Relaxed structures: NiAl(110) on Ta2C(01−11) (anti-CdI2 structure)

The metal film is strained to fit the substrate, and the learned potential PET-MAD placed it. DFT then relaxed the substrate's upper half and the film's two nearest planes, with the rest of the film rigid.

The substrate's slab alone (16 C and 32 Ta atoms), relaxed in r2SCAN+rVV10:
48
Lattice="1.5514 5.6171 0 -10.8599 5.6171 0 0 0 26.671" pbc="T T F"
C -3.103 2.546 5.5
C 0 2.546 5.5
C -7.757 8.163 5.5
C -4.654 8.163 5.5
Ta -1.551 1.054 5.564
Ta -9.308 6.671 5.564
Ta -6.205 6.671 5.564
Ta -3.102 6.671 5.564
Ta -7.757 4.025 5.847
Ta -4.654 4.025 5.847
Ta -1.551 4.025 5.847
Ta -9.308 9.642 5.847
Ta -3.103 2.325 7.819
Ta 0 2.325 7.819
Ta -7.757 7.942 7.819
Ta -4.654 7.942 7.819
C -4.654 3.856 7.987
C -1.551 3.856 7.987
C -9.309 9.473 7.987
C -6.206 9.473 7.987
Ta -9.309 5.385 8.175
Ta -6.206 5.385 8.175
Ta -3.103 5.385 8.175
Ta 0 5.385 8.175
Ta -4.654 3.613 10.16
Ta -1.551 3.613 10.16
Ta -9.309 9.23 10.16
Ta -6.206 9.23 10.16
C -9.309 5.142 10.347
C -6.206 5.142 10.347
C -3.103 5.142 10.347
C 0 5.142 10.347
Ta 0 1.056 10.515
Ta -7.757 6.674 10.515
Ta -4.654 6.674 10.515
Ta -1.551 6.674 10.515
Ta -9.308 4.973 12.488
Ta -6.205 4.973 12.488
Ta -3.103 4.973 12.488
Ta 0 4.973 12.488
C 0 0.836 12.835
Ta -1.551 2.327 12.77
C -7.757 6.453 12.835
C -4.654 6.453 12.835
C -1.551 6.453 12.835
Ta -9.309 7.945 12.77
Ta -6.206 7.945 12.77
Ta -3.103 7.945 12.77

The strained film alone (24 Al and 24 Ni atoms), relaxed in r2SCAN+rVV10:
48
Lattice="1.5514 5.6171 0 -10.8599 5.6171 0 0 0 26.671" pbc="T T F"
Al -1.333 1.785 15.017
Al -5.211 2.721 15.017
Al -0.557 4.594 15.017
Al -4.436 5.53 15.017
Al -8.314 6.466 15.017
Al -7.538 9.274 15.017
Ni -2.884 3.657 15.223
Ni -6.763 4.593 15.223
Ni -10.641 5.529 15.223
Ni -2.109 6.466 15.223
Ni -5.987 7.402 15.223
Ni -9.866 8.338 15.223
Al -3.273 2.253 17.103
Ni -0.946 3.189 17.133
Ni -4.824 4.125 17.133
Ni -8.703 5.062 17.133
Al -2.497 5.061 17.103
Al -6.375 5.998 17.103
Ni -0.17 5.998 17.133
Al -10.254 6.934 17.103
Ni -4.048 6.934 17.133
Ni -7.927 7.87 17.133
Al -5.6 8.806 17.103
Al -9.478 9.742 17.103
Al -1.334 1.785 19.106
Al -5.212 2.721 19.106
Ni -2.885 3.658 19.106
Ni -6.764 4.594 19.106
Al -0.558 4.594 19.106
Ni -10.642 5.53 19.106
Al -4.437 5.53 19.106
Al -8.315 6.466 19.106
Ni -2.109 6.466 19.106
Ni -5.988 7.402 19.106
Ni -9.867 8.339 19.106
Al -7.539 9.275 19.106
Al -3.273 2.253 21.127
Ni -0.946 3.19 21.127
Ni -4.824 4.126 21.127
Ni -8.703 5.062 21.127
Al -2.497 5.062 21.127
Al -6.376 5.998 21.127
Ni -0.17 5.998 21.127
Al -10.254 6.934 21.127
Ni -4.049 6.934 21.127
Ni -7.927 7.87 21.127
Al -5.6 8.807 21.127
Al -9.479 9.743 21.127
